Relaxed structures from a DFT study of one Fe atom on free-standing monolayer 1H-MoS2 with a 21.8° tilt boundary of pentagons and heptagons, with S-S bonds

They can include metastable forms and reference structures, such as a clean host or a free molecule. Learned potentials proposed many of the starting structures, and made any amorphous part.

A slab (FeMo40S80, net moment 2 μB), relaxed in r2SCAN+rVV10:
121
Lattice="16.932 0 0 0 20.971 0 0 0 17" pbc="T T F"
S 13.904 9.042 6.735
S 13.904 11.926 6.735
S 6.622 1.036 6.814
S 16.381 7.205 6.838
S 2.372 8.185 6.791
S 10.804 8.193 6.79
S 5.464 9.028 6.757
S 16.862 10.484 6.834
S 5.464 11.94 6.757
S 2.372 12.783 6.79
S 10.804 12.775 6.79
S 16.381 13.763 6.838
S 6.622 19.933 6.814
S 3.728 -0.001 6.883
S 4.171 3.039 6.883
S 12.678 3.039 6.9
S 7.272 3.957 6.9
S 15.713 4.073 6.883
S 1.802 4.991 6.876
S 10.254 4.992 6.866
S 4.813 6.034 6.867
S 13.247 6.07 6.851
S 7.912 7.145 6.863
S 8.395 10.484 6.858
S 7.912 13.823 6.863
S 4.813 14.934 6.867
S 13.247 14.898 6.851
S 1.802 15.978 6.875
S 10.254 15.977 6.866
S 15.713 16.896 6.883
S 7.272 17.012 6.9
S 4.171 17.929 6.883
S 12.678 17.93 6.9
S 12.206 -0.001 6.986
S 15.115 1.068 6.973
S 1.19 1.774 7.045
S 9.717 1.773 6.957
S 1.19 19.195 7.045
S 9.717 19.195 6.957
S 15.114 19.901 6.973
Mo 14.946 10.484 8.345
Mo 5.43 4.348 8.444
Mo 13.883 4.428 8.449
Mo 8.479 5.389 8.42
Mo 0.021 5.478 8.405
Mo 2.981 6.41 8.404
Mo 11.421 6.423 8.398
Mo 6.085 7.384 8.389
Mo 14.539 7.417 8.37
Mo 0.607 8.691 8.357
Mo 9.056 8.665 8.374
Mo 3.752 9.326 8.36
Mo 12.202 9.327 8.351
Mo 6.49 10.484 8.366
Mo 3.752 11.643 8.36
Mo 12.202 11.641 8.351
Mo 0.607 12.277 8.357
Mo 9.057 12.303 8.374
Mo 6.085 13.585 8.389
Mo 14.539 13.552 8.37
Mo 11.421 14.546 8.397
Mo 2.981 14.558 8.404
Mo 0.021 15.491 8.405
Mo 8.479 15.579 8.419
Mo 13.883 16.541 8.448
Mo 5.43 16.62 8.444
Mo 2.057 -0.001 8.527
Mo 10.406 -0.001 8.514
Mo 4.812 1.408 8.482
Mo 7.947 2.236 8.469
Mo 2.402 3.292 8.482
Mo 10.88 3.298 8.464
Mo 2.402 17.677 8.482
Mo 10.879 17.671 8.464
Mo 7.947 18.733 8.469
Mo 4.812 19.56 8.482
Mo 13.272 1.443 8.558
Mo 16.304 2.457 8.551
Mo 16.304 18.512 8.55
Mo 13.271 19.525 8.557
Fe 16.548 -0.001 9.467
S 7.911 7.187 9.924
S 16.378 7.258 9.909
S 8.388 10.484 9.882
S 16.851 10.484 9.866
S 16.378 13.711 9.908
S 7.911 13.782 9.924
S 9.706 1.819 10.011
S 7.277 4 9.988
S 15.724 4.232 10.023
S 1.788 5.069 9.987
S 10.25 5.056 9.986
S 4.811 6.086 9.956
S 13.246 6.145 9.953
S 2.36 8.235 9.951
S 10.812 8.239 9.954
S 5.45 9.051 9.982
S 13.904 9.067 9.969
S 5.45 11.918 9.982
S 13.904 11.901 9.969
S 2.36 12.733 9.951
S 10.812 12.729 9.954
S 13.246 14.823 9.953
S 4.811 14.882 9.956
S 1.788 15.899 9.986
S 10.25 15.912 9.986
S 15.724 16.737 10.023
S 7.277 16.968 9.988
S 9.706 19.149 10.011
S 3.767 -0.001 10.104
S 12.179 -0.001 10.106
S 6.637 1.038 10.137
S 1.208 1.781 10.054
S 4.198 3.078 10.062
S 12.643 3.145 10.079
S 12.643 17.823 10.079
S 4.198 17.89 10.061
S 1.208 19.188 10.054
S 6.637 19.93 10.137
S 15.04 1.386 10.265
S 15.04 19.582 10.265

A slab (FeMo40S80, net moment 2 μB), relaxed in r2SCAN+rVV10:
121
Lattice="16.932 0 0 0 20.971 0 0 0 17" pbc="T T F"
S 13.898 9.044 6.74
S 13.898 11.927 6.74
S 6.66 1.047 6.846
S 16.376 7.208 6.84
S 2.361 8.195 6.79
S 10.798 8.2 6.791
S 5.454 9.035 6.761
S 16.853 10.485 6.835
S 5.454 11.935 6.76
S 2.361 12.775 6.79
S 10.798 12.771 6.79
S 16.375 13.763 6.839
S 6.659 19.922 6.846
S 3.759 0 6.877
S 4.187 3.048 6.883
S 12.684 3.04 6.904
S 7.271 4.005 6.888
S 15.718 4.078 6.882
S 1.807 5 6.879
S 10.256 4.999 6.876
S 4.809 6.05 6.868
S 13.249 6.072 6.856
S 7.907 7.165 6.863
S 8.387 10.485 6.858
S 7.907 13.805 6.863
S 4.808 14.92 6.868
S 13.249 14.899 6.855
S 1.806 15.971 6.879
S 10.256 15.972 6.876
S 15.718 16.893 6.882
S 7.27 16.965 6.888
S 4.186 17.922 6.882
S 12.683 17.931 6.904
S 12.247 0 6.972
S 15.143 1.071 6.979
S 1.214 1.779 7.042
S 9.727 1.757 6.981
S 1.214 19.192 7.042
S 9.726 19.215 6.981
S 15.142 19.899 6.979
Mo 14.941 10.485 8.349
Mo 5.435 4.372 8.446
Mo 8.476 5.418 8.423
Mo 0.02 5.483 8.407
Mo 2.977 6.428 8.406
Mo 11.422 6.437 8.402
Mo 6.08 7.4 8.393
Mo 14.536 7.424 8.373
Mo 0.599 8.693 8.361
Mo 9.053 8.673 8.379
Mo 3.738 9.333 8.364
Mo 12.189 9.336 8.355
Mo 6.483 10.485 8.37
Mo 3.737 11.637 8.364
Mo 12.189 11.635 8.355
Mo 0.599 12.278 8.361
Mo 9.053 12.297 8.379
Mo 14.536 13.547 8.373
Mo 6.079 13.571 8.392
Mo 2.977 14.542 8.406
Mo 11.421 14.534 8.402
Mo 0.02 15.488 8.406
Mo 8.475 15.552 8.423
Mo 5.435 16.598 8.445
Mo 2.085 0 8.521
Mo 10.483 0.001 8.519
Mo 4.83 1.416 8.481
Mo 7.921 2.307 8.472
Mo 16.325 2.466 8.548
Mo 2.419 3.299 8.481
Mo 10.888 3.303 8.469
Mo 13.891 4.43 8.451
Mo 13.89 16.541 8.451
Mo 2.418 17.671 8.481
Mo 10.887 17.669 8.468
Mo 16.325 18.505 8.547
Mo 7.92 18.662 8.472
Mo 4.829 19.554 8.48
Mo 13.293 1.443 8.559
Mo 13.292 19.528 8.559
Fe 16.555 0 9.418
S 7.905 7.206 9.931
S 16.373 7.259 9.913
S 8.38 10.485 9.89
S 16.843 10.485 9.873
S 16.373 13.712 9.913
S 7.905 13.764 9.931
S 1.23 1.78 10.046
S 9.714 1.803 9.997
S 7.275 4.049 10.005
S 15.731 4.233 10.026
S 1.793 5.075 9.985
S 10.252 5.064 9.985
S 4.806 6.1 9.961
S 13.249 6.146 9.957
S 2.349 8.243 9.958
S 10.806 8.246 9.963
S 5.44 9.057 9.987
S 13.898 9.069 9.972
S 5.44 11.914 9.986
S 13.898 11.902 9.972
S 2.349 12.727 9.958
S 10.806 12.725 9.963
S 13.249 14.825 9.957
S 4.805 14.87 9.96
S 1.792 15.896 9.984
S 10.251 15.908 9.985
S 15.73 16.738 10.026
S 7.274 16.92 10.005
S 1.23 19.191 10.046
S 9.713 19.169 9.997
S 3.796 0 10.103
S 12.222 0 10.124
S 6.672 1.052 10.103
S 4.212 3.084 10.061
S 12.651 3.145 10.081
S 12.65 17.826 10.081
S 4.211 17.886 10.061
S 6.671 19.917 10.104
S 15.068 1.386 10.26
S 15.068 19.585 10.259

A slab (FeMo40S80), relaxed in r2SCAN+rVV10:
121
Lattice="16.932 0 0 0 20.971 0 0 0 17" pbc="T T F"
S 3.696 0 6.92
S 12.309 0 6.939
S 6.625 1.047 6.878
S 15.129 1.391 6.893
S 4.197 3.08 6.908
S 12.64 3.142 6.923
S 7.276 4.018 6.941
S 15.746 4.258 6.942
S 10.241 5.032 6.94
S 1.823 5.081 6.936
S 13.243 6.143 6.943
S 2.385 8.237 6.909
S 10.812 8.224 6.914
S 5.471 9.047 6.882
S 13.905 9.066 6.876
S 5.47 11.924 6.882
S 13.904 11.904 6.877
S 2.383 12.734 6.909
S 10.811 12.747 6.914
S 13.242 14.827 6.943
S 1.821 15.889 6.935
S 10.24 15.939 6.94
S 15.744 16.713 6.941
S 7.274 16.952 6.941
S 12.639 17.829 6.923
S 4.196 17.89 6.907
S 15.129 19.58 6.893
S 6.624 19.917 6.873
S 1.242 1.837 6.997
S 9.715 1.758 6.992
S 4.83 6.079 6.95
S 7.92 7.187 6.963
S 16.395 7.285 6.954
S 8.398 10.486 6.98
S 16.861 10.485 6.974
S 16.394 13.685 6.954
S 7.919 13.784 6.963
S 4.829 14.891 6.95
S 1.241 19.134 6.997
S 9.713 19.214 6.993
Mo 1.96 0 8.499
Mo 10.524 0.002 8.501
Fe 15.66 0 8.499
Mo 4.787 1.42 8.501
Mo 13.346 1.523 8.499
Mo 7.909 2.293 8.501
Mo 16.363 2.546 8.499
Mo 2.423 3.343 8.499
Mo 10.856 3.304 8.5
Mo 5.443 4.371 8.499
Mo 13.881 4.486 8.498
Mo 8.474 5.416 8.499
Mo 0.061 5.561 8.498
Mo 3.005 6.446 8.498
Mo 11.417 6.434 8.498
Mo 6.098 7.401 8.498
Mo 14.55 7.442 8.497
Mo 0.627 8.72 8.496
Mo 9.061 8.679 8.498
Mo 3.764 9.336 8.497
Mo 12.206 9.328 8.497
Mo 6.502 10.485 8.497
Mo 14.952 10.485 8.496
Mo 3.763 11.636 8.497
Mo 12.205 11.643 8.497
Mo 0.626 12.251 8.496
Mo 9.06 12.292 8.497
Mo 14.55 13.528 8.497
Mo 6.098 13.57 8.498
Mo 3.003 14.525 8.498
Mo 11.417 14.537 8.498
Mo 0.06 15.409 8.497
Mo 8.473 15.555 8.499
Mo 13.879 16.485 8.498
Mo 5.441 16.599 8.499
Mo 2.421 17.628 8.499
Mo 10.855 17.668 8.5
Mo 16.363 18.425 8.498
Mo 7.907 18.675 8.501
Mo 13.345 19.448 8.499
Mo 4.785 19.55 8.5
S 1.242 1.837 10.001
S 9.715 1.758 10.009
S 4.83 6.08 10.046
S 7.919 7.189 10.033
S 16.395 7.287 10.04
S 8.397 10.486 10.014
S 16.861 10.486 10.018
S 16.394 13.684 10.04
S 7.919 13.783 10.034
S 4.828 14.89 10.046
S 1.241 19.134 10.001
S 9.713 19.214 10.009
S 3.696 0 10.08
S 12.31 0 10.061
S 6.626 1.049 10.127
S 15.13 1.391 10.105
S 4.197 3.081 10.092
S 12.641 3.143 10.075
S 7.276 4.019 10.059
S 15.746 4.259 10.055
S 10.241 5.033 10.058
S 1.822 5.083 10.061
S 13.244 6.144 10.053
S 2.384 8.238 10.085
S 10.812 8.225 10.081
S 5.47 9.047 10.112
S 13.906 9.067 10.117
S 5.469 11.924 10.112
S 13.905 11.904 10.117
S 2.383 12.733 10.085
S 10.811 12.746 10.081
S 13.243 14.826 10.052
S 1.821 15.888 10.061
S 10.241 15.938 10.058
S 15.745 16.712 10.055
S 7.274 16.951 10.058
S 12.641 17.828 10.076
S 4.195 17.89 10.091
S 15.129 19.579 10.104
S 6.623 19.918 10.126
